Relaxed point defects in AuRa2ScO4 (P4/mmm)

Each is one defect in a periodic cell, named by the atoms that it adds and removes. Nearby atoms may have rearranged, and its site needn't be the most stable one. Unless it was free, the lattice is the bulk crystal's, which may come from another functional.

Au in place of one O atom (Au9O31Ra16Sc8, charge -1), relaxed in r2SCAN:
64
Lattice="0 8.3924 -8.3514 8.3924 0 -8.3514 -8.3924 0 -8.3514" pbc="T T T"
Sc -0.011 4.2 -20.851
O -0.014 6.33 -20.933
Sc -4.201 8.391 -20.865
Ra -2.149 6.287 -18.887
Ra 2.128 6.284 -18.892
O -0.017 4.244 -18.684
O 4.091 8.391 -18.704
Au -4.209 4.195 -16.657
Au -0.014 4.215 -16.681
Au 4.184 4.197 -16.656
Au 4.133 8.387 -16.672
Au -7.082 8.391 -16.482
O -4.206 4.195 -14.654
O -0.01 4.185 -14.683
O 4.186 4.196 -14.652
O -0.012 8.39 -14.718
O 4.069 8.388 -14.648
Ra -2.186 2.193 -14.385
Ra 2.164 2.196 -14.395
Ra -6.23 6.197 -14.384
Ra 6.203 6.199 -14.392
Ra -2.109 6.32 -14.438
Ra 2.085 6.32 -14.437
O -2.071 0 -12.585
O 2.047 0 -12.591
O -0.009 2.061 -12.586
O -0.013 6.262 -12.573
Sc 4.176 0 -12.52
O -4.199 2.105 -12.476
O 4.175 2.105 -12.471
O -6.302 4.194 -12.462
O -2.11 4.197 -12.461
Sc -0.009 4.192 -12.5
O 2.091 4.199 -12.469
O 6.282 4.194 -12.466
O -4.215 6.287 -12.477
O 4.195 6.287 -12.469
O 2.11 8.391 -12.538
Sc -4.206 4.195 -12.437
Sc 4.187 4.196 -12.436
Sc -0.011 -0.001 -12.32
Ra -6.357 2.041 -10.584
Ra 6.333 2.039 -10.581
Ra 2.033 6.35 -10.58
Ra -2.059 6.351 -10.583
Ra -2.149 2.108 -10.539
Ra 2.127 2.104 -10.535
O -4.121 0.001 -10.353
O -0.01 0.002 -10.332
O -4.208 4.197 -10.298
O -0.006 4.15 -10.333
O 4.182 4.196 -10.298
Au -4.158 0.005 -8.322
Au -0.009 0 -8.336
Au -0.012 4.177 -8.33
Au 7.066 0.001 -8.129
O -4.088 0.003 -6.298
O -0.012 4.209 -6.332
Ra -2.107 2.074 -6.085
Ra 2.087 2.07 -6.085
O -2.134 0 -4.186
Sc -0.013 0 -4.162
O -0.011 2.13 -4.223
O -0.012 0.002 -2.205

Au in place of one O atom (Au9O31Ra16Sc8, charge +2, atomic moments summing to 0.4 μB), relaxed in r2SCAN:
64
Lattice="0 8.3924 -8.3514 8.3924 0 -8.3514 -8.3924 0 -8.3514" pbc="T T T"
O -0.003 6.349 -20.864
Sc -0.001 4.223 -20.833
Sc -0.001 8.331 -20.824
Ra -2.089 6.303 -18.899
Ra 2.086 6.306 -18.895
O -0.004 4.249 -18.696
O -4.217 8.376 -18.679
O 4.217 8.377 -18.677
Au 0 4.234 -16.712
Au -4.283 4.294 -16.692
Au 4.272 4.291 -16.69
Au -4.109 8.295 -16.694
Au 4.12 8.301 -16.692
O -0.003 0.03 -14.7
O 0.005 4.164 -14.698
O -4.36 4.305 -14.684
O 4.335 4.308 -14.682
O -4.031 8.281 -14.686
O 4.06 8.279 -14.684
O 0 8.369 -14.71
Ra -2.835 2.11 -14.606
Ra 2.836 2.085 -14.606
Au 0.002 2.097 -14.538
Ra -6.287 6.309 -14.443
Ra -2.105 6.279 -14.443
Ra 2.107 6.283 -14.448
Ra 6.285 6.306 -14.447
O -2.1 0.109 -12.536
O 2.102 0.106 -12.544
O -4.334 2.101 -12.499
O 4.333 2.096 -12.498
O -2.102 4.089 -12.544
O 2.101 4.089 -12.537
O -6.323 4.247 -12.469
Sc 4.243 4.232 -12.452
O 6.32 4.243 -12.472
Sc 0.002 4.257 -12.474
O 0.002 6.24 -12.512
O -4.196 6.294 -12.454
O 4.196 6.294 -12.456
O -2.069 8.342 -12.471
O 2.072 8.346 -12.475
Sc 0.001 8.365 -12.483
Sc 4.15 8.356 -12.454
Sc -4.251 4.234 -12.447
Sc -4.142 8.355 -12.447
Ra -2.196 2.1 -10.562
Ra 2.196 2.097 -10.561
Ra -6.333 2.096 -10.544
Ra 6.333 2.1 -10.544
Ra -2.086 6.283 -10.546
Ra 2.089 6.286 -10.548
O 0 0.17 -10.389
O -0.002 4.028 -10.389
O -4.218 4.213 -10.325
O 4.215 4.214 -10.326
O 0.001 8.341 -10.346
Au 0.001 0.061 -8.369
Au -0.001 4.136 -8.368
Au -0.002 8.355 -8.362
O 0 4.216 -6.359
Ra -1.961 2.097 -6.074
Ra 1.959 2.099 -6.075
O 0 2.098 -4.152

Au in place of one Ra atom (Au9O32Ra15Sc8, charge +1), loosely relaxed in r2SCAN:
64
Lattice="0 8.3924 -8.3514 8.3924 0 -8.3514 -8.3924 0 -8.3514" pbc="T T T"
O -0.147 8.243 -23.052
Sc -0.057 8.336 -20.945
O 0.034 6.302 -20.827
Ra -2.099 6.294 -18.922
Ra 2.1 6.252 -18.925
O 0.025 4.171 -18.69
Au -0.043 4.238 -16.683
Au 4.236 4.238 -16.685
Au -4.156 8.349 -16.684
Au 8.351 8.35 -16.685
O -4.167 4.222 -14.71
O -0.15 4.346 -14.7
O 4.342 4.343 -14.701
O -4.047 8.239 -14.701
O -0.03 8.362 -14.71
O 4.223 8.364 -14.702
Ra -2.068 2.095 -14.524
Ra -6.298 6.323 -14.524
Ra -2.099 6.293 -14.494
Ra 2.1 6.264 -14.525
Ra 6.294 6.294 -14.501
Au 2.094 2.095 -13.026
O 2.098 0.09 -12.711
O 0.09 2.098 -12.714
O 4.102 2.097 -12.717
O 2.097 4.102 -12.714
Sc -0.058 4.252 -12.599
Sc 4.251 4.252 -12.595
Sc -4.14 8.334 -12.599
Sc -4.21 0.013 -12.515
O -2.091 0.035 -12.476
O -4.198 2.098 -12.537
Sc -8.38 4.182 -12.514
O -6.295 4.195 -12.538
Sc -4.21 4.182 -12.519
O -2.091 4.158 -12.477
O 6.286 4.16 -12.474
O -4.234 6.302 -12.477
O 0.036 6.285 -12.477
O 4.16 6.286 -12.474
O 2.096 8.391 -12.539
Ra -2.143 2.1 -10.574
Ra 6.336 2.094 -10.572
Ra -2.099 6.293 -10.582
Ra 2.094 6.335 -10.573
Ra -6.296 2.097 -10.479
O 0.083 0.086 -10.372
O 4.11 0.086 -10.363
O 0.081 4.113 -10.362
O 4.108 4.11 -10.372
O -4.227 0.025 -10.339
O -4.227 4.171 -10.341
Ra 2.095 2.098 -10.032
Au -0.001 0 -8.358
Au 4.195 4.195 -8.358
Au 4.193 0.001 -8.35
Au -0.001 4.195 -8.349
O -0.028 4.22 -6.35
Ra -2.129 2.1 -6.173
Ra 2.098 2.098 -6.034
Sc 0.012 0.012 -4.168
O -0.001 2.096 -4.187
O -2.107 0.036 -4.125
O 0.024 0.024 -1.99

Au in place of one Ra atom (Au9O32Ra15Sc8, charge -1), loosely relaxed in r2SCAN:
64
Lattice="0 8.3924 -8.3514 8.3924 0 -8.3514 -8.3924 0 -8.3514" pbc="T T T"
O -0.088 8.3 -23.06
O 0.003 6.292 -20.875
O 2.101 8.348 -20.883
O -2.099 8.39 -20.876
Ra -2.1 6.292 -18.967
Ra 2.099 6.281 -18.966
O 0.023 4.171 -18.705
Au -0.015 4.208 -16.701
Au 4.207 4.208 -16.7
Au -4.184 8.379 -16.703
Au 8.381 8.388 -16.7
O -4.191 4.194 -14.713
O -0.097 4.291 -14.712
O 4.296 4.292 -14.708
O -4.096 8.289 -14.714
Ra -2.054 2.096 -14.489
Ra -6.294 6.331 -14.487
Ra -2.097 6.293 -14.48
Ra 2.098 6.252 -14.485
Ra 6.298 6.295 -14.481
Au 2.083 2.083 -13.942
Sc 0.003 0.002 -12.591
Sc 0.007 4.19 -12.589
Sc 4.191 4.188 -12.598
O -4.191 2.097 -12.544
O -0.047 2.099 -12.526
O 4.243 2.095 -12.528
O -6.292 4.196 -12.544
Sc -4.198 4.193 -12.544
O -2.098 4.198 -12.522
O 2.098 4.236 -12.533
O 6.299 4.194 -12.521
O -4.196 6.292 -12.522
O 0.002 6.295 -12.523
O 4.196 6.294 -12.525
O -2.095 8.389 -12.523
Ra -2.1 2.097 -10.618
Ra 2.102 2.102 -10.617
Ra 6.298 2.094 -10.614
Ra -2.097 6.294 -10.611
Ra 2.103 6.296 -10.621
Ra -6.293 2.101 -10.55
O -4.221 0.025 -10.355
O 0.016 0.011 -10.365
O 4.183 0.009 -10.362
O -4.221 4.17 -10.352
O 0.014 4.188 -10.36
O 4.183 4.182 -10.36
Au 0.012 0.003 -8.366
Au 4.185 0.013 -8.364
Au 0.012 4.188 -8.362
Au 4.191 4.18 -8.362
O 0.002 -0.001 -6.365
O 4.195 0 -6.363
O 0.001 4.191 -6.361
Ra -2.139 2.095 -6.135
Ra 2.101 2.102 -6.1
Sc -4.199 0.005 -4.24
Sc 0.004 0.002 -4.194
O 2.098 0 -4.194
Sc 4.194 0.001 -4.189
O -0.002 2.096 -4.192
Sc 0.006 4.192 -4.19
O 0.025 0.023 -2.001

Au in place of one Ra atom (Au9O32Ra15Sc8, charge +2, atomic moments summing to 0.9 μB), relaxed in r2SCAN:
64
Lattice="0 8.3924 -8.3514 8.3924 0 -8.3514 -8.3924 0 -8.3514" pbc="T T T"
O -0.157 8.232 -23.079
Sc -0.056 8.337 -20.894
O 0.031 6.305 -20.832
Ra -2.099 6.293 -18.909
Ra 2.097 6.258 -18.924
O 0.022 4.175 -18.687
Au -0.052 4.248 -16.685
Au 4.243 4.245 -16.686
Au -4.146 8.34 -16.686
Au 8.343 8.343 -16.686
Au -0.005 8.388 -16.713
Au 4.201 8.386 -16.705
O -4.169 4.219 -14.715
O -0.158 4.353 -14.705
O 4.354 4.354 -14.727
O -4.04 8.232 -14.706
O -0.027 8.364 -14.715
O 4.223 8.364 -14.707
Ra -2.08 2.098 -14.522
Ra -6.294 6.313 -14.522
Ra -2.1 6.293 -14.507
Ra 2.095 6.273 -14.521
Ra 6.293 6.294 -14.483
Au 2.097 2.096 -12.998
O 2.092 0.086 -12.726
O 0.087 2.092 -12.729
O 4.107 2.102 -12.729
O 2.102 4.107 -12.726
Sc -4.21 4.182 -12.558
Sc -0.057 4.251 -12.594
Sc -4.141 8.336 -12.593
Sc -4.211 0.012 -12.519
O -2.088 0.032 -12.481
O -4.199 2.101 -12.527
Sc -8.38 4.182 -12.519
O -6.292 4.194 -12.529
O -2.094 4.162 -12.473
Sc 4.25 4.25 -12.542
O 6.283 4.163 -12.479
O -4.23 6.298 -12.474
O 0.031 6.288 -12.474
O 4.163 6.282 -12.48
Ra -2.136 2.097 -10.572
Ra 6.329 2.097 -10.573
Ra -2.099 6.293 -10.589
Ra 2.097 6.328 -10.574
Ra -6.295 2.098 -10.498
O 0.077 0.082 -10.374
O 4.111 0.083 -10.364
O 0.079 4.114 -10.364
O 4.114 4.116 -10.373
O -4.223 0.021 -10.336
O -4.227 4.173 -10.313
Ra 2.096 2.098 -10.015
Au -0.008 4.201 -8.353
Au 4.199 4.198 -8.36
O -0.028 4.22 -6.355
Ra -2.119 2.096 -6.17
Ra 2.097 2.098 -6.045
Sc 0.012 0.012 -4.207
O 2.093 0 -4.179
O 0 2.093 -4.176
O -2.104 0.032 -4.121
O 0.025 0.025 -1.962

Au in place of one Ra atom (Au9O32Ra15Sc8, charge -2, atomic moments summing to 0.7 μB), loosely relaxed in r2SCAN:
64
Lattice="0 8.3924 -8.3514 8.3924 0 -8.3514 -8.3924 0 -8.3514" pbc="T T T"
O -0.106 8.281 -23.027
Sc -0.002 4.199 -20.865
Sc -4.192 8.389 -20.865
O -0.007 6.29 -20.845
O 2.1 8.297 -20.805
O -2.1 8.385 -20.845
Ra -2.097 6.293 -18.949
Ra 2.1 6.296 -18.938
O 0.037 4.159 -18.677
O -0.004 8.388 -18.679
O 4.2 8.386 -18.681
Au 0.041 0.032 -16.666
Au 0.041 4.146 -16.664
Au -4.198 4.195 -16.688
Au 4.16 4.153 -16.666
Au -0.004 8.389 -16.686
Au 4.196 8.389 -16.687
Au 2.096 2.09 -15.724
O -4.191 4.198 -14.687
O -0.103 4.3 -14.676
O 4.304 4.301 -14.676
O -4.088 8.283 -14.676
O -0.004 8.388 -14.685
O 4.199 8.391 -14.685
Ra -2.096 6.292 -14.452
Ra -2.039 2.094 -14.441
Ra 2.103 6.235 -14.439
Ra 6.294 6.292 -14.435
Ra -6.297 6.352 -14.442
Sc 0.035 0.033 -12.572
Sc 4.164 0.033 -12.572
Sc 0.036 4.162 -12.573
Sc 4.164 4.163 -12.573
O -4.18 2.098 -12.537
O -0.092 2.098 -12.45
O 4.291 2.097 -12.451
O -6.293 4.21 -12.537
Sc -4.19 4.2 -12.519
O -2.1 4.204 -12.498
O 6.3 4.203 -12.492
O 2.099 4.29 -12.45
O -4.186 6.29 -12.5
O -0.007 6.298 -12.498
O 4.205 6.298 -12.493
O -2.093 8.384 -12.499
Sc -0.002 8.388 -12.518
O 2.099 8.377 -12.536
Ra 2.101 2.094 -10.733
Ra -6.293 2.096 -10.591
Ra -2.096 2.097 -10.584
Ra 6.294 2.097 -10.584
Ra -2.098 6.294 -10.604
Ra 2.1 6.295 -10.585
O -4.232 0.037 -10.326
O -4.228 4.164 -10.328
O -0.003 4.201 -10.33
O 4.199 4.202 -10.329
Au -4.24 0.035 -8.312
Au -0.001 4.194 -8.336
O 0.001 4.195 -6.334
Ra -2.156 2.103 -6.091
Ra 2.1 2.096 -6.059
O -0.014 2.098 -4.186
O 0.031 0.032 -1.976

Au in place of one Sc atom (Au9O32Ra16Sc7, charge -2), loosely relaxed in r2SCAN:
64
Lattice="0 8.3924 -8.3514 8.3924 0 -8.3514 -8.3924 0 -8.3514" pbc="T T T"
O 0.014 6.105 -20.881
Au -0.001 8.389 -20.881
O 2.284 8.375 -20.88
Ra -2.033 6.356 -19.006
Ra 2.036 6.353 -19.006
O -0.004 4.142 -18.695
O -4.248 8.387 -18.696
O -0.001 8.388 -18.457
Au -0.002 4.195 -16.706
Au -4.196 8.391 -16.707
Au 4.194 8.389 -16.706
Au -0.001 8.388 -16.526
O -0.001 0.002 -14.955
O -4.196 4.193 -14.71
O 0.004 4.243 -14.716
O 4.197 4.193 -14.711
O 4.146 8.386 -14.717
Ra -2.104 6.285 -14.459
Ra 2.102 6.287 -14.462
Ra -2.036 2.032 -14.401
Ra 2.03 2.029 -14.408
Ra -6.357 6.355 -14.405
Ra 6.359 6.359 -14.405
O -2.286 0.012 -12.531
O -4.232 2.106 -12.53
O 4.22 2.105 -12.531
O -0.013 2.28 -12.53
O -6.285 4.161 -12.532
Sc -4.196 4.194 -12.531
O -2.109 4.225 -12.53
O 2.107 4.22 -12.53
Sc 4.196 4.194 -12.531
O 6.285 4.168 -12.53
Sc 0.001 4.259 -12.531
O -4.163 6.281 -12.531
O -0.002 6.303 -12.533
O 4.168 6.283 -12.53
Sc -4.13 8.392 -12.531
O -2.085 8.387 -12.533
Sc 0 8.388 -12.53
O 2.085 8.391 -12.529
Sc 4.129 8.389 -12.53
Ra -2.037 2.034 -10.661
Ra 2.032 2.029 -10.652
Ra -6.287 2.102 -10.596
Ra 6.288 2.101 -10.607
Ra -2.104 6.285 -10.602
Ra 2.102 6.286 -10.6
O -0.002 8.388 -10.505
O -4.198 4.194 -10.35
O 4.245 0.002 -10.345
O 0.002 4.243 -10.344
O 4.195 4.193 -10.349
Au -4.197 4.195 -8.355
Au 0.001 4.191 -8.355
Au 4.195 4.194 -8.353
O -4.145 0.001 -6.365
O -0.003 4.142 -6.365
O 0.001 0 -6.203
Ra -2.104 2.102 -6.102
Ra 2.105 2.101 -6.114
O 0.004 2.082 -4.177
Sc -0.002 4.127 -4.179
Au -0.002 0 -0.183

One O vacancy (Au18O71Ra36Sc18, charge +2), relaxed in r2SCAN:
143
Lattice="0 12.5886 -8.3514 12.5886 0 -8.3514 -12.5886 0 -8.3514" pbc="T T T"
O -2.088 8.406 -20.879
Sc 0 8.361 -20.879
O 2.088 8.406 -20.879
O -4.13 10.509 -20.879
O 0 10.502 -20.879
O 4.131 10.509 -20.879
Sc 0 12.445 -20.879
Ra -2.095 6.284 -18.943
Ra 2.096 6.284 -18.943
Ra -6.299 10.489 -18.949
Ra -2.132 10.463 -18.925
Ra 2.132 10.464 -18.925
Ra 6.299 10.489 -18.949
O 0 4.202 -18.662
O -4.182 8.413 -18.704
O 0 8.417 -18.706
O 4.182 8.413 -18.704
O -8.391 12.581 -18.704
O -4.193 12.579 -18.705
O 4.192 12.579 -18.704
O 8.391 12.581 -18.704
Au 0 0.074 -16.656
Au 0 4.124 -16.656
Au -4.197 4.208 -16.706
Au 4.196 4.206 -16.706
Au -4.181 8.391 -16.703
Au 0.001 8.392 -16.703
Au 4.182 8.394 -16.703
Au -8.389 12.576 -16.706
Au -4.198 12.576 -16.7
Au 4.199 12.576 -16.7
Au 8.39 12.576 -16.706
O -4.19 4.207 -14.702
O 4.192 4.206 -14.702
O -8.406 8.412 -14.702
O -4.179 8.371 -14.702
O 0.001 8.368 -14.701
O 4.181 8.372 -14.703
O 8.408 8.412 -14.702
O -8.395 12.578 -14.702
O -4.197 12.58 -14.702
O 0.001 12.583 -14.744
O 4.199 12.58 -14.702
O 8.397 12.578 -14.702
O 0 0.165 -14.64
O 0.001 4.033 -14.639
Ra -2.224 2.099 -14.546
Ra 2.226 2.098 -14.546
Ra -6.299 6.295 -14.457
Ra -2.131 6.323 -14.482
Ra 2.132 6.323 -14.482
Ra 6.299 6.295 -14.457
Ra -10.457 10.464 -14.481
Ra -6.289 10.489 -14.457
Ra -2.096 10.502 -14.463
Ra 2.096 10.502 -14.463
Ra 6.29 10.489 -14.457
Ra 10.457 10.464 -14.481
Sc -4.205 0.014 -12.528
Sc 4.206 0.014 -12.527
O -2.038 0.194 -12.527
O 2.038 0.194 -12.527
O -8.383 2.097 -12.528
O -4.259 2.099 -12.528
O 4.259 2.099 -12.527
O 8.384 2.098 -12.527
O -2.037 4.002 -12.527
O 2.037 4.003 -12.527
Sc -8.394 4.203 -12.527
O -6.289 4.221 -12.527
Sc -4.204 4.183 -12.527
Sc 4.204 4.183 -12.527
O 6.29 4.221 -12.527
Sc 8.395 4.203 -12.527
Sc 0 4.345 -12.527
O -8.406 6.302 -12.527
O -4.129 6.275 -12.527
O 0 6.287 -12.527
O 4.13 6.275 -12.527
O 8.406 6.302 -12.527
Sc -8.399 8.39 -12.528
O -6.294 8.392 -12.527
Sc -4.189 8.394 -12.527
O -2.087 8.379 -12.527
Sc 0 8.425 -12.527
O 2.088 8.379 -12.528
Sc 4.189 8.393 -12.528
O 6.294 8.392 -12.527
Sc 8.4 8.39 -12.527
O -4.184 10.483 -12.527
O 0 10.496 -12.528
O 4.184 10.482 -12.528
O -6.299 12.564 -12.527
Sc -4.195 12.582 -12.527
Sc 4.196 12.581 -12.528
O 6.3 12.564 -12.528
Ra -10.491 2.098 -10.599
Ra -6.324 2.098 -10.596
Ra 6.325 2.098 -10.595
Ra 10.492 2.098 -10.599
Ra -6.299 6.296 -10.598
Ra -2.131 6.323 -10.572
Ra 2.132 6.323 -10.573
Ra 6.299 6.295 -10.597
Ra -2.096 10.502 -10.592
Ra 2.096 10.502 -10.592
Ra -2.225 2.099 -10.508
Ra 2.225 2.099 -10.509
O 0 0.166 -10.415
O 0 4.035 -10.415
O -8.393 4.204 -10.353
O -4.191 4.208 -10.353
O 4.19 4.207 -10.353
O 8.392 4.204 -10.353
O -4.181 8.373 -10.352
O 0 8.37 -10.353
O 4.18 8.372 -10.353
O 0 12.584 -10.311
Au 0.002 0.073 -8.399
Au 0.001 4.125 -8.398
Au -4.181 8.393 -8.351
Au 0 8.392 -8.351
Au 4.182 8.392 -8.352
Au -4.198 4.208 -8.349
Au 4.197 4.206 -8.348
O -4.195 4.203 -6.35
O 0.001 4.202 -6.392
O 4.197 4.203 -6.35
O 0.001 8.415 -6.349
Ra -6.264 2.099 -6.107
Ra -2.097 2.098 -6.104
Ra 2.098 2.098 -6.104
Ra 6.264 2.098 -6.108
Ra -2.095 6.284 -6.112
Ra 2.096 6.284 -6.112
O -2.092 0.001 -4.176
Sc 0 0.005 -4.176
O 2.093 0.001 -4.176
O 0 2.099 -4.176
O -2.092 4.196 -4.175
Sc 0 4.193 -4.176
O 2.092 4.196 -4.176
O 0.001 6.291 -4.175
